Relaxed structures: amorphous SiO2/HfO2 with an oxide layer of 50% Ba and 50% Na

Each slab has the added oxide between SiO2 below and HfO2 above. Learned potentials melted, quenched and relaxed it. DFT then relaxed only its middle, for up to 12 steps.

A slab (Ba4Hf24Na4O102Si24), relaxed in r2SCAN:
158
Lattice="10.5 0 0 0 10.5 0 0 0 29" pbc="T T F"
O 1.71 0.561 5.258
O 2.025 3.406 5.385
O 2.77 6.049 5.647
O 9.518 6.581 5.637
O 8.828 3.955 5.696
O 10.242 9.147 5.731
O 4.935 7.755 5.76
O 2.35 8.626 5.765
Si 1.447 2 5.978
O 10.325 1.927 6.101
Si 1.227 9.735 6.101
O 7.623 1.511 6.206
Si 3.375 7.465 6.216
O 7.717 8.217 6.312
Si 2.111 4.739 6.361
Si 9.323 7.994 6.42
Si 8.882 2.516 6.473
Si 9.522 5.212 6.48
Si 6.15 8.318 6.732
O 5.924 9.937 6.824
O 0.576 4.932 6.859
Si 6.875 0.625 7.372
O 2.175 1.933 7.436
O 3.033 4.495 7.657
O 1.116 10.161 7.69
O 8.635 5.38 7.847
O 3.365 7.484 7.841
O 9.944 7.774 7.926
O 8.842 2.826 8.071
O 5.944 7.46 8.112
O 8.086 10.448 8.217
O 5.98 1.523 8.364
Si 1.67 0.915 8.588
Si 8.258 4.146 8.823
Si 4.543 7.228 8.93
O 6.67 3.954 9.046
Si 3.375 4.457 9.214
O 0.184 1.248 9.252
Si 9.284 0.35 9.355
Si 5.761 2.693 9.432
O 2.861 0.347 9.51
O 4.25 3.133 9.455
Si 9.57 7.865 9.509
O 4.277 5.772 9.581
O 8.033 7.464 9.798
O 9.795 9.427 9.946
O 4.19 8.43 10.001
O 9.032 4.221 10.216
O 2.11 4.265 10.175
O 8.502 1.087 10.565
O 10.443 6.999 10.598
Si 3.435 9.78 10.64
O 6.238 2.405 10.952
Si 7.306 7.621 11.261
O 6.69 9.11 11.341
O 4.624 0.071 11.473
Si 7.541 1.743 11.648
O 6.314 6.465 11.626
Si 2.063 3.565 11.684
Si 9.504 3.935 11.729
O 2.332 9.387 11.704
O 2.858 2.238 11.93
O 0.446 3.295 11.904
Si 9.933 6.854 12.192
Na 2.554 7.16 12.185
O 8.596 7.8 12.305
Na 0.244 9.624 12.311
O 8.354 2.95 12.393
Si 5.856 10.017 12.375
O 9.418 5.339 12.503
O 2.643 4.764 12.639
O 6.889 0.765 12.727
Ba 6.01 4.517 13.037
O 0.483 7.424 13.202
Ba 2.934 0.667 13.801
O 5.433 9.411 13.784
O 3.073 6.834 14.447
Na 7.955 8.689 14.353
Hf 2.73 4.914 14.639
O 7.403 6.369 14.724
O 0.553 10.273 14.661
O 2.088 2.852 14.932
O 8.486 0.484 15.052
O 6.863 3.511 15.326
Ba 5.16 7.474 15.437
O 4.458 4.607 15.629
Si 9.941 0.178 15.72
O 9.314 3.66 15.738
O 1.097 5.139 15.697
Ba 1.013 7.717 15.717
Hf 7.911 2.12 16.138
Hf 7.983 5.198 16.085
Hf 0.754 3.266 16.244
O 10.116 1.484 16.722
O 9.731 9.498 16.846
O 9.41 6.259 17.063
O 3.318 0.842 17.174
O 6.354 0.957 17.18
O 6.426 5.752 17.395
O 3.03 5.881 17.471
Hf 4.64 4.758 17.619
O 3.395 8.6 17.741
Hf 4.807 10.078 17.706
O 6.155 8.549 17.784
O 7.792 3.046 18.023
O 1.597 3.1 18.075
O 4.695 3.02 18.653
O 0.788 8.223 18.719
Hf 2.765 1.734 18.812
Hf 9.892 9.819 18.805
Hf 9.926 6.671 18.921
Hf 6.572 1.871 18.961
Hf 2.724 7.119 18.959
Hf 6.74 7.097 18.972
O 8.588 8.272 19.11
Na 9.909 2.857 19.158
O 4.777 0.448 19.449
O 1.149 0.507 19.396
O 8.254 0.582 19.411
O 4.768 6.146 19.385
O 8.195 5.715 19.504
O 1.169 5.768 19.482
O 2.963 1.794 21.093
O 6.463 1.802 21.098
O 9.957 1.798 21.087
O 2.972 7.043 21.088
O 6.478 7.05 21.092
O 9.962 7.044 21.083
O 2.968 4.516 21.289
O 6.467 4.522 21.295
O 9.967 4.516 21.284
O 2.97 9.768 21.28
O 6.468 9.771 21.287
O 9.965 9.771 21.277
Hf 1.216 0.383 21.566
Hf 4.718 0.386 21.578
Hf 8.216 0.39 21.572
Hf 1.217 5.629 21.57
Hf 4.718 5.634 21.577
Hf 8.22 5.637 21.574
Hf 2.964 3.045 22.68
Hf 9.963 3.046 22.676
Hf 6.465 3.052 22.684
Hf 2.969 8.297 22.671
Hf 6.473 8.299 22.677
Hf 9.968 8.298 22.667
O 1.208 1.749 23.041
O 8.216 1.756 23.05
O 1.218 7.001 23.036
O 4.723 7.002 23.047
O 8.228 7.006 23.049
O 4.711 1.752 23.054
O 1.215 4.192 23.104
O 4.712 4.195 23.109
O 8.217 4.2 23.105
O 1.219 9.443 23.091
O 4.718 9.443 23.101
O 8.221 9.449 23.098

A slab (Ba4Hf24Na4O102Si24), relaxed in r2SCAN:
158
Lattice="10.5 0 0 0 10.5 0 0 0 29" pbc="T T F"
O 8.546 9.016 5.249
O 9.991 1.163 5.446
O 8.214 6.169 5.479
O 1.482 3.083 5.875
O 9.409 3.753 5.892
Si 7.879 7.685 6.013
Si 9.007 10.452 6.001
O 6.736 4.058 6.075
O 7.59 0.715 6.218
Si 10.462 2.546 6.235
O 2.165 5.665 6.158
O 6.249 7.796 6.168
Si 8.198 4.75 6.322
O 4.088 3.887 6.495
O 3.49 7.952 6.462
Si 2.477 4.132 6.643
O 5.176 10.099 6.684
Si 4.969 8.501 6.906
Si 5.566 3.624 7.123
Si 2.273 7.023 7.056
O 0.841 7.789 7.105
Si 6.334 0.602 7.236
O 9.816 9.944 7.326
O 5.664 2.043 7.436
O 8.616 7.689 7.45
O 10.492 2.224 7.818
Si 10.016 8.405 7.827
O 8.33 4.993 7.939
O 2.137 4.033 8.227
O 5.89 4.426 8.522
O 4.992 8.235 8.495
O 6.987 0.029 8.601
O 2.608 6.528 8.581
O 2.457 1.37 8.841
Si 1.355 2.665 8.825
Si 7.31 4.896 9.203
Si 3.576 7.728 9.306
O 10.31 8.495 9.393
O 2.73 9.154 9.393
Si 3.035 0.199 9.85
O 4.674 0.23 10.049
Na 9.347 1.753 9.974
O 7.194 6.303 10
Si 6.297 10.401 10.085
O 0.805 2.98 10.249
O 7.758 3.66 10.207
O 6.799 8.966 10.629
O 6.994 1.157 10.84
O 3.783 7.063 10.75
Si 10.487 8.086 10.943
O 1.081 6.894 11.113
Si 7.395 7.506 11.147
O 2.278 0.56 11.256
Si 6.948 2.717 11.373
Na 3.318 2.979 11.421
O 9.033 7.564 11.385
Na 0.08 4.632 11.585
O 5.548 3.323 11.726
O 0.42 9.339 11.848
Si 2.574 6.764 11.86
O 10.22 1.301 12.196
O 2.612 5.125 12.222
Si 1.002 0.288 12.272
O 8.027 2.65 12.596
O 6.83 7.17 12.564
O 2.772 7.677 13.088
Si 9.057 1.616 13.391
Ba 5.715 5.232 13.554
O 2.352 2.954 13.665
Si 2.145 4.589 13.743
O 1.578 0.397 13.776
O 8.533 0.273 14.039
O 0.605 4.966 13.961
O 9.694 2.574 14.538
Si 2.417 1.589 14.639
Ba 8.398 8.091 14.741
O 3.886 1.059 14.847
O 3.225 5.207 14.754
O 8.245 5.256 15.22
Ba 3.405 8.857 15.181
Hf 9.901 4.246 15.53
O 6.011 7.932 15.594
Na 10.209 0.17 15.787
O 5.512 4.213 15.882
O 1.538 1.774 15.986
O 0.476 8.452 16.105
Ba 5.933 1.319 16.482
Hf 3.691 4.93 16.677
O 1.298 4.517 16.802
O 8.797 3.676 17.137
Hf 6.988 4.903 17.054
O 4.737 9.712 17.274
O 2.798 6.746 17.427
O 7.647 9.752 17.379
O 5.222 6.09 17.547
O 7.807 6.756 17.529
Hf 6.195 8.282 17.509
O 3.576 3.212 17.728
Hf 1.203 8.128 17.848
O 2.084 10.095 17.778
Hf 1.392 1.556 18.023
O 10.018 0.938 18.184
O 6.56 3.271 18.29
Si 1.034 4.769 18.419
O 0.139 6.136 18.422
O 0.285 3.375 18.874
O 10.074 8.561 18.962
Hf 8.668 3.037 19.081
Hf 3.796 10.014 19.095
Hf 8.697 10.085 19.056
O 5.061 1.068 19.206
Hf 8.881 6.817 19.224
Hf 3.936 6.59 19.269
O 5.016 8.26 19.276
Hf 4.699 3.04 19.399
O 2.248 5.015 19.48
O 8.105 4.915 19.589
O 2.46 8.256 19.649
O 2.447 1.331 19.662
O 7.828 1.327 19.688
O 7.63 8.366 19.674
O 4.959 4.947 19.804
O 3.63 3.094 21.302
O 8.881 3.095 21.309
O 3.632 6.592 21.3
O 8.883 6.591 21.308
O 3.632 10.09 21.3
O 8.884 10.092 21.309
O 1.102 3.096 21.497
O 6.355 3.098 21.5
O 1.105 6.596 21.499
O 6.357 6.598 21.502
O 1.104 10.097 21.5
O 6.356 10.099 21.5
Hf 2.218 1.347 21.785
Hf 7.47 1.348 21.792
Hf 2.219 4.846 21.785
Hf 7.471 4.847 21.794
Hf 2.22 8.346 21.785
Hf 7.472 8.348 21.793
Hf 4.883 3.096 22.886
Hf 10.136 3.096 22.891
Hf 4.883 6.596 22.887
Hf 10.136 6.596 22.891
Hf 4.883 10.095 22.885
Hf 10.136 10.096 22.892
O 0.781 1.347 23.313
O 3.588 1.345 23.256
O 6.029 1.347 23.313
O 8.84 1.348 23.265
O 0.783 4.845 23.312
O 3.59 4.848 23.257
O 6.03 4.846 23.314
O 8.841 4.848 23.267
O 0.782 8.347 23.312
O 3.59 8.344 23.258
O 6.03 8.349 23.313
O 8.842 8.344 23.266

A slab (Ba4Hf24Na4O102Si24), relaxed in r2SCAN:
158
Lattice="10.5 0 0 0 10.5 0 0 0 29" pbc="T T F"
O 1.194 2.421 5.223
O 9.444 0.815 5.582
O 3.773 2.955 5.648
O 1.853 4.984 5.606
O 1.628 7.661 5.701
Si 2.246 3.444 5.941
O 3.962 6.274 5.927
O 5.391 8.342 5.857
O 7.312 9.922 5.882
O 5.031 0.62 5.997
Si 0.433 1.247 6.045
O 1.341 10.381 6.002
O 9.752 8.802 6.171
Si 2.404 6.354 6.296
O 6.418 5.698 6.428
Si 0.856 8.887 6.439
Si 8.786 10.09 6.434
Si 5.823 9.786 6.47
Si 4.861 2.137 6.555
O 6.269 3.005 6.567
Si 5.295 6.881 6.57
Si 6.443 4.4 7.42
O 0.125 1.775 7.548
O 2.088 3.343 7.54
O 2.34 6.485 7.925
O 1.108 8.76 8.037
O 8.699 10.322 8.05
O 4.353 1.982 8.106
O 5.719 9.681 8.099
O 5.27 7.155 8.172
O 5.158 4.375 8.416
Si 0.986 2.712 8.528
O 7.704 4.504 8.451
Na 7.479 1.66 8.874
Si 1.553 7.498 8.938
Si 5.941 8.342 9.028
O 7.552 8.146 9.114
O 0.121 3.906 9.175
Si 4.475 3.159 9.289
O 0.36 6.577 9.457
Si 8.352 9.54 9.474
O 1.595 1.724 9.623
Si 7.865 4.648 10.081
O 3.314 3.8 10.219
Si 0.198 5.167 10.197
O 2.368 8.043 10.211
O 9.752 9.13 10.215
O 7.505 0.019 10.346
O 5.44 2.392 10.351
O 5.198 8.364 10.445
O 7.819 3.115 10.673
O 9.189 5.281 10.703
O 6.676 5.516 10.722
Si 1.572 1.251 11.156
O 2.577 10.49 11.262
O 1.275 4.905 11.352
Si 6.505 2.656 11.546
O 0.087 0.77 11.607
Si 2.312 8.92 11.569
Si 2.597 3.986 11.739
Si 10.039 9.735 11.681
Si 5.099 8.184 12.04
O 2.043 2.456 12.1
O 0.819 8.854 12.266
Si 6.544 5.465 12.383
O 6.781 1.386 12.466
O 6.084 3.866 12.549
O 3.545 8.441 12.505
O 5.434 6.691 12.598
O 6.116 9.257 12.706
O 8.755 9.719 12.661
O 3.334 4.493 13.013
Si 7.252 10.412 13.03
O 7.782 5.754 13.295
Na 6.964 7.684 14.177
O 7.384 0.172 14.581
Na 7.007 2.453 14.765
Ba 9.682 5.719 15.206
Ba 3.274 2.439 15.307
Ba 3.855 5.887 15.346
Ba 9.736 9.76 15.421
O 5.711 3.921 15.785
O 5.459 7.711 15.819
O 8.354 7.713 15.822
O 1.004 7.606 15.924
O 1.69 4.145 16.18
Na 3.459 9.204 16.165
O 1.807 0.558 16.266
Hf 6.906 7.652 17.138
O 7.649 5.663 17.417
O 7.707 2.262 17.551
Hf 6.349 4.08 17.64
O 7.689 9.587 17.616
O 5.048 2.2 17.743
O 5.033 5.67 17.747
O 5.071 9.717 17.727
O 10.236 5.789 17.767
O 10.308 9.425 17.835
Hf 0.91 7.587 17.862
O 0.173 2.339 17.951
Hf 1.101 4.255 18.046
Hf 1.168 0.461 18.128
Hf 6.518 0.658 18.145
O 2.26 6.162 18.347
O 2.333 8.987 18.309
O 2.73 3.821 19.091
O 7.782 7.577 19.214
O 2.746 0.8 19.277
Hf 9.052 2.382 19.299
Hf 3.938 5.734 19.34
Hf 8.834 5.801 19.287
Hf 3.975 9.45 19.326
Hf 4.012 2.354 19.433
O 7.838 4.044 19.392
Hf 8.926 9.328 19.356
O 7.87 0.652 19.629
O 10.367 0.559 19.839
O 5.178 4.073 19.821
O 10.346 4.139 19.818
O 4.71 7.598 19.79
O 10.31 7.615 19.769
O 5.243 0.616 19.872
O 3.922 2.351 21.484
O 9.172 2.352 21.483
O 3.92 5.853 21.483
O 9.171 5.854 21.481
O 3.92 9.351 21.482
O 9.171 9.354 21.481
O 1.2 2.345 21.679
O 6.449 2.346 21.68
O 1.199 5.843 21.678
O 6.45 5.844 21.681
O 1.199 9.345 21.678
O 6.449 9.345 21.678
Hf 0.086 0.595 21.967
Hf 5.336 0.594 21.966
Hf 0.087 4.095 21.967
Hf 5.337 4.096 21.968
Hf 0.087 7.595 21.965
Hf 5.337 7.595 21.967
Hf 2.672 2.344 23.069
Hf 7.923 2.345 23.068
Hf 2.671 5.844 23.068
Hf 7.923 5.845 23.067
Hf 2.672 9.343 23.067
Hf 7.922 9.345 23.067
O 3.968 0.596 23.439
O 9.218 0.6 23.44
O 3.967 4.099 23.439
O 9.218 4.1 23.437
O 3.967 7.599 23.44
O 9.218 7.6 23.438
O 1.527 0.594 23.493
O 6.777 0.595 23.491
O 1.526 4.093 23.493
O 6.777 4.095 23.495
O 1.527 7.593 23.491
O 6.778 7.595 23.492

A slab (Ba4Hf24Na4O102Si24), relaxed in r2SCAN:
158
Lattice="10.5 0 0 0 10.5 0 0 0 29" pbc="T T F"
O 4.05 3.231 5.359
O 6.595 4.036 5.432
O 1.349 4.02 5.612
O 7.47 6.649 5.622
O 6.12 1.372 5.769
O 3.249 5.728 5.842
O 5.039 7.69 5.777
Si 5.555 2.891 5.944
O 9.084 4.483 6.03
O 6.96 9.418 5.979
Si 2.902 4.169 6.092
Si 7.578 5.099 6.196
Si 6.583 7.89 6.259
O 8.576 0.774 6.45
Si 0.034 3.964 6.596
Si 3.808 7.034 6.606
Si 7.029 0.372 6.705
O 2.605 8.134 6.716
O 0.534 10.145 6.948
O 0.008 2.388 6.984
Si 9.966 0.881 7.261
O 5.448 2.96 7.55
Si 1.488 8.949 7.602
O 2.979 3.756 7.683
O 6.995 5.216 7.732
O 0.316 5.029 7.788
O 6.71 7.757 7.883
O 4.504 6.445 7.98
O 0.514 7.755 8.158
O 6.599 0.377 8.329
Na 7.655 2.807 8.44
Si 6.077 6.374 8.45
Si 4.164 3.02 8.507
O 2.411 9.719 8.687
O 9.461 0.794 8.79
Si 0.559 6.25 8.799
O 3.743 1.508 8.916
Si 2.656 0.506 9.622
O 9.648 6.155 9.652
O 4.785 3.837 9.781
O 1.242 1.302 9.857
O 1.772 6.041 9.88
Si 6.524 0.167 9.988
O 6.095 6.027 9.963
Si 10.182 0.84 10.251
O 6.382 9.128 10.436
O 7.188 3.272 10.478
O 7.851 0.844 10.602
O 5.415 1.022 10.805
Si 6.211 4.594 10.762
O 10.184 9.899 10.919
O 9.726 2.173 11.088
O 3.128 10.492 11.053
Si 9.183 5.979 11.209
Si 8.072 2.248 11.44
Na 1.411 3.069 11.362
Si 2.169 6.722 11.362
O 1.437 8.144 11.431
O 7.745 5.38 11.522
O 3.765 6.811 11.479
O 10.163 4.797 11.838
Si 4.376 0.521 11.986
O 9.529 7.398 11.955
Si 0.008 8.728 12.029
Si 6.441 8.917 12.106
O 5.372 4.79 12.162
O 6.121 7.379 12.49
Si 4.891 6.332 12.576
O 1.729 5.857 12.688
O 7.745 9.506 12.707
O 5.071 9.709 12.679
O 3.835 1.555 13.039
O 7.793 2.407 12.968
Si 0.519 4.869 13.228
O 0.187 9.345 13.482
O 1.168 3.452 13.637
Na 7.954 4.537 13.715
O 4.422 6.218 14.079
Na 2.032 0.388 14.351
Ba 8.694 0.409 14.508
Ba 3.894 3.701 14.484
O 10.092 5.235 14.498
Ba 4.877 8.412 15.321
Ba 0.37 7.582 15.504
O 7.287 9.207 15.694
O 2.041 2.212 15.823
O 2.022 5.267 15.784
Hf 0.652 3.661 15.867
O 2.268 9.257 15.949
O 9.354 2.887 16.358
O 9.176 0.213 17.386
O 4.075 3.902 17.447
O 3.969 0.509 17.526
O 6.699 0.692 17.517
O 7.036 4.051 17.549
O 6.28 7.332 17.455
O 8.907 7.477 17.463
O 3.533 7.484 17.609
Hf 7.627 9.243 17.571
Hf 2.57 5.534 17.717
Hf 2.73 2.25 17.762
Hf 8.007 2.199 17.83
O 1.371 3.762 17.823
Hf 2.55 9.483 17.856
Hf 7.575 5.89 18.05
O 0.903 6.442 18.059
O 1.492 0.836 18.399
O 0.845 8.995 18.777
Hf 10.216 0.27 19.114
Hf 5.287 0.559 19.102
Hf 10.113 7.413 19.144
Hf 4.962 7.495 19.092
O 6.185 9.22 19.088
Hf 5.247 3.939 19.161
O 6.381 2.3 19.346
O 9.09 1.977 19.449
O 6.179 5.758 19.441
O 3.668 5.625 19.518
O 8.879 5.813 19.538
O 3.812 2.257 19.552
O 3.731 9.22 19.577
O 8.922 9.167 19.565
O 4.915 0.437 21.235
O 10.164 0.438 21.228
O 4.913 3.933 21.235
O 10.162 3.935 21.23
O 4.91 7.431 21.229
O 10.16 7.433 21.224
O 2.385 0.436 21.429
O 7.632 0.433 21.425
O 2.382 3.934 21.429
O 7.632 3.932 21.428
O 2.379 7.434 21.418
O 7.63 7.433 21.418
Hf 3.499 2.186 21.719
Hf 8.748 2.183 21.712
Hf 3.496 5.686 21.713
Hf 8.746 5.684 21.707
Hf 3.496 9.183 21.71
Hf 8.746 9.183 21.705
Hf 0.91 0.433 22.816
Hf 6.161 0.431 22.82
Hf 0.907 3.934 22.818
Hf 6.16 3.932 22.82
Hf 0.907 7.434 22.81
Hf 6.159 7.431 22.813
O 2.053 2.184 23.243
O 4.862 2.186 23.199
O 7.305 2.18 23.239
O 10.111 2.186 23.19
O 2.052 5.687 23.237
O 4.861 5.687 23.19
O 7.304 5.684 23.235
O 10.109 5.689 23.186
O 2.054 9.181 23.235
O 4.862 9.182 23.185
O 7.306 9.179 23.235
O 10.111 9.185 23.18

A slab (Ba4Hf24Na4O102Si24), relaxed in r2SCAN:
158
Lattice="10.5 0 0 0 10.5 0 0 0 29" pbc="T T F"
O 5.556 5.339 5.33
O 2.915 6.08 5.357
O 3.831 10.454 5.37
O 4.749 7.971 5.451
O 6.627 9.704 5.474
O 1.243 9.675 5.604
Si 4.431 6.442 5.836
O 7.293 3.114 5.882
O 9.223 9.119 5.872
Si 5.069 9.499 5.909
O 1.045 4.351 5.991
O 0.517 7.113 5.989
Si 2.395 0.167 6.168
O 1.891 1.73 6.223
Si 1.555 5.878 6.247
O 9.864 2.401 6.294
Si 6.113 4.17 6.329
Si 0.204 8.68 6.381
Si 7.862 9.688 6.55
Si 0.844 2.901 6.727
O 4.822 3.277 6.801
Si 8.362 2.306 6.86
O 8.015 0.734 7.039
O 4.457 6.346 7.45
O 5.171 9.845 7.508
O 6.718 4.893 7.668
O 2.683 10.059 7.655
O 1.917 5.953 7.828
O 7.599 8.615 7.765
O 0.293 8.938 7.988
O 8.348 3.036 8.331
O 0.941 3.118 8.341
Si 4.509 2.993 8.381
Si 3.371 5.82 8.513
Si 4.021 10.445 8.49
O 3.85 1.557 8.58
Si 7.117 3.914 8.911
O 3.652 4.265 8.93
O 5.87 2.925 9.267
Si 7.643 8.573 9.396
Si 0.239 8.543 9.565
O 3.579 6.876 9.702
O 6.897 7.226 9.837
O 4.02 9.809 9.922
Si 0.791 3.114 9.962
O 9.173 8.582 9.958
O 6.946 9.834 10.137
O 0.804 7.169 10.219
O 1.077 9.754 10.215
O 7.367 4.709 10.287
O 1.75 1.895 10.511
O 1.239 4.576 10.465
O 9.848 2.743 10.627
Si 6.924 6.13 11.049
Si 1.382 0.468 11.204
Si 1.137 5.973 11.318
Si 4.006 6.854 11.259
O 5.308 5.905 11.427
Si 4.086 9.894 11.524
O 7.849 1.325 11.585
Si 6.947 10.441 11.661
O 5.335 0.367 11.912
Si 9.366 1.873 11.944
Na 5.605 3.466 11.864
O 2.691 6.187 11.934
O 4.248 8.328 11.928
O 2.702 0.06 12.079
O 0.019 0.651 12.078
O 7.815 6.445 12.277
O 0.246 5.901 12.606
O 7.358 9.591 12.908
O 9.376 2.575 13.349
Na 8.854 4.75 13.346
Ba 9.416 8.141 13.498
O 6.371 3.938 13.895
Ba 2.364 5.392 14.569
O 1.218 9.246 14.663
Ba 7.103 1.493 14.774
Ba 0.931 1.302 14.895
O 2.947 3.068 15.17
Na 6.517 8.228 15.229
O 4.922 6.3 15.413
Hf 6.564 4.987 15.476
O 8.055 6.385 15.527
O 0.318 6.886 15.56
O 8.701 10.002 15.584
Si 1.21 8.223 15.871
O 7.956 3.464 16.067
O 2.649 7.869 16.536
O 5.122 1.638 17.038
Hf 3.496 2.937 17.035
O 2.257 1.306 17.057
O 5.39 4.603 17.192
O 0.032 4.756 17.221
O 2.805 4.985 17.173
Hf 9.365 6.561 17.154
O 5.303 8.357 17.209
O 0.313 8.707 17.201
Na 3.772 10.083 17.242
O 10.015 1.45 17.333
Hf 4.176 6.575 17.318
Hf 9.121 10.009 17.475
Hf 9.116 3.318 17.701
O 8.228 8.104 17.938
O 8.123 5.261 18.116
O 7.359 10.476 18.255
Hf 1.177 1.309 18.786
Hf 6.021 1.403 18.81
O 7.504 2.839 18.817
O 2.308 3.093 18.811
Hf 1.409 4.939 18.774
Hf 6.402 8.588 18.784
Hf 6.405 4.632 18.919
O 2.628 6.74 18.971
Hf 1.424 8.371 18.976
O 2.323 10.088 19.006
O 5.469 6.582 19.113
O 10.479 6.657 19.117
O 10.275 10.123 19.313
O 5.009 3.144 19.36
O 10.354 3.178 19.358
O 5.128 10.12 19.356
O 1.027 1.377 20.962
O 6.277 1.377 20.96
O 1.028 4.877 20.965
O 6.278 4.879 20.962
O 1.031 8.372 20.967
O 6.278 8.375 20.963
O 3.75 1.385 21.156
O 8.999 1.376 21.154
O 3.749 4.888 21.158
O 9.001 4.88 21.158
O 3.75 8.383 21.158
O 9.002 8.377 21.158
Hf 4.865 3.136 21.444
Hf 10.115 3.128 21.445
Hf 4.867 6.634 21.447
Hf 10.119 6.629 21.45
Hf 4.865 10.133 21.444
Hf 10.116 10.128 21.445
Hf 2.28 1.383 22.546
Hf 7.527 1.376 22.545
Hf 7.53 4.878 22.547
Hf 7.531 8.377 22.547
Hf 2.28 4.884 22.55
Hf 2.282 8.381 22.551
O 0.984 3.134 22.92
O 6.234 3.132 22.919
O 0.988 6.628 22.925
O 6.238 6.629 22.92
O 0.984 10.133 22.92
O 6.232 10.131 22.919
O 3.426 3.135 22.97
O 8.675 3.126 22.968
O 3.432 6.636 22.977
O 8.68 6.629 22.975
O 3.426 10.135 22.969
O 8.675 10.127 22.969

A slab (Ba4Hf24Na4O102Si24), relaxed in r2SCAN:
158
Lattice="10.5 0 0 0 10.5 0 0 0 29" pbc="T T F"
O 7.792 6.409 5.372
O 9.318 0.576 5.485
O 6.5 4.325 5.525
O 5.131 6.697 5.48
O 0.735 9.336 5.509
O 4.4 3.028 5.562
O 9.634 3.344 5.656
O 1.735 3.892 5.747
O 7.236 1.981 5.81
O 2.828 7.731 5.769
Si 6.416 5.857 5.946
O 10.344 5.91 5.863
Si 8.843 1.992 6.146
Si 5.953 2.95 6.127
O 9.013 8.357 6.125
Si 9.833 9.723 6.222
Si 0.259 4.372 6.266
Si 9.035 6.769 6.327
Si 2.049 9.017 6.367
Si 3.193 3.701 6.475
O 2.794 10.474 6.474
Si 3.943 6.858 6.582
O 3.531 5.275 6.956
O 3.059 2.506 7.597
O 6.294 5.914 7.576
O 9.304 1.963 7.714
O 5.747 2.725 7.716
Si 2.815 0.906 7.827
O 4.352 7.884 7.819
O 1.593 8.544 7.849
O 9.842 10.011 7.822
O 0.318 4.396 7.893
O 8.743 6.346 7.9
Si 10.226 0.905 8.549
O 1.346 0.961 8.518
O 3.918 0.04 8.712
Si 7.461 5.685 8.678
O 7.516 4.09 8.995
Si 4.184 8.922 9.088
Si 6.363 2.918 9.216
O 1.474 6.3 9.336
Si 1.55 7.91 9.323
Si 0.663 4.865 9.408
O 7.202 1.616 9.709
O 7.273 6.531 10.021
O 2.939 8.392 9.991
O 9.846 1.04 10.072
O 0.392 8.712 10.088
O 5.44 8.854 10.062
O 1.095 3.579 10.202
O 9.78 5.361 10.233
Na 9.203 3.108 10.359
O 5.303 3.342 10.386
O 8.373 9.57 10.567
Si 7.75 0.57 10.86
Si 9.745 8.969 11.176
Ba 1.688 1.435 11.396
O 3.182 4.619 11.463
O 6.382 0.136 11.648
Si 6.927 6.449 11.602
Si 4.742 4.22 11.707
O 5.587 5.594 11.69
Si 9.755 5.942 11.749
Si 5.646 9.191 11.669
O 9.585 7.53 11.884
O 8.438 1.406 12.098
O 6.633 7.929 12.167
O 8.205 5.555 12.303
O 10.253 9.94 12.374
O 0.594 5.422 12.492
O 4.382 9.386 12.601
Si 2.131 4.75 12.765
Si 9.401 0.584 13.223
O 1.925 3.231 13.227
O 4.959 3.563 13.181
O 10.462 1.732 13.521
Na 4.06 7.447 13.482
O 2.924 5.625 13.835
Ba 7.953 3.198 14.115
O 8.54 0.101 14.448
O 5.598 6.288 14.574
Ba 4.501 0.968 14.679
Hf 1.257 2.451 15.048
Hf 4.565 4.784 14.983
O 2.06 0.685 15.14
O 10.023 3.556 15.51
Na 7.485 6.471 15.577
O 2.837 3.572 15.69
O 6.146 3.665 15.674
Ba 10.066 9.322 16.302
O 4.957 0.024 16.981
O 4.462 5.093 17.122
O 1.224 7.785 17.143
Na 2.959 9.16 17.072
O 7.819 8.02 17.166
O 1.067 2.372 17.286
O 4.726 7.78 17.286
O 8.003 2.501 17.354
Hf 9.8 3.729 17.459
O 8.36 5.185 17.526
O 4.535 2.647 17.649
Hf 6.148 9.03 17.645
Hf 6.271 3.817 17.706
Hf 2.752 3.88 17.742
O 0.806 4.97 17.841
O 9.831 0.233 18.488
O 2.757 0.175 18.687
Hf 4.572 1.094 18.819
Hf 4.5 6.526 18.832
Hf 7.987 6.716 18.827
Hf 1.241 6.78 18.776
O 6.518 0.074 18.956
Hf 1.114 1.209 18.955
Hf 8.15 1.304 18.962
O 6.285 5.421 18.963
O 2.883 5.381 19.074
O 9.807 7.463 19.296
O 2.688 2.628 19.388
O 6.398 2.599 19.383
O 9.811 2.701 19.353
O 2.904 7.861 19.399
O 6.326 7.925 19.363
O 1.082 1.432 21.016
O 4.579 1.433 21.016
O 8.08 1.434 21.017
O 1.082 6.684 21.008
O 4.582 6.685 21.008
O 8.083 6.685 21.009
O 1.082 3.959 21.206
O 4.579 3.959 21.203
O 8.08 3.961 21.205
O 1.081 9.211 21.206
O 4.587 9.212 21.205
O 8.085 9.213 21.202
Hf 2.83 2.842 21.498
Hf 6.329 2.845 21.495
Hf 9.83 2.844 21.497
Hf 2.834 8.096 21.488
Hf 6.335 8.096 21.489
Hf 9.832 8.095 21.491
Hf 1.082 0.179 22.599
Hf 4.584 0.179 22.599
Hf 8.084 0.18 22.599
Hf 1.083 5.432 22.593
Hf 4.581 5.432 22.591
Hf 8.082 5.432 22.593
O 2.829 1.472 22.974
O 6.327 1.477 22.972
O 9.834 1.475 22.972
O 2.832 4.282 23.023
O 6.329 4.287 23.017
O 9.831 4.284 23.02
O 2.83 6.725 22.961
O 6.332 6.727 22.963
O 9.834 6.725 22.965
O 2.834 9.53 23.018
O 6.337 9.533 23.021
O 9.83 9.531 23.023
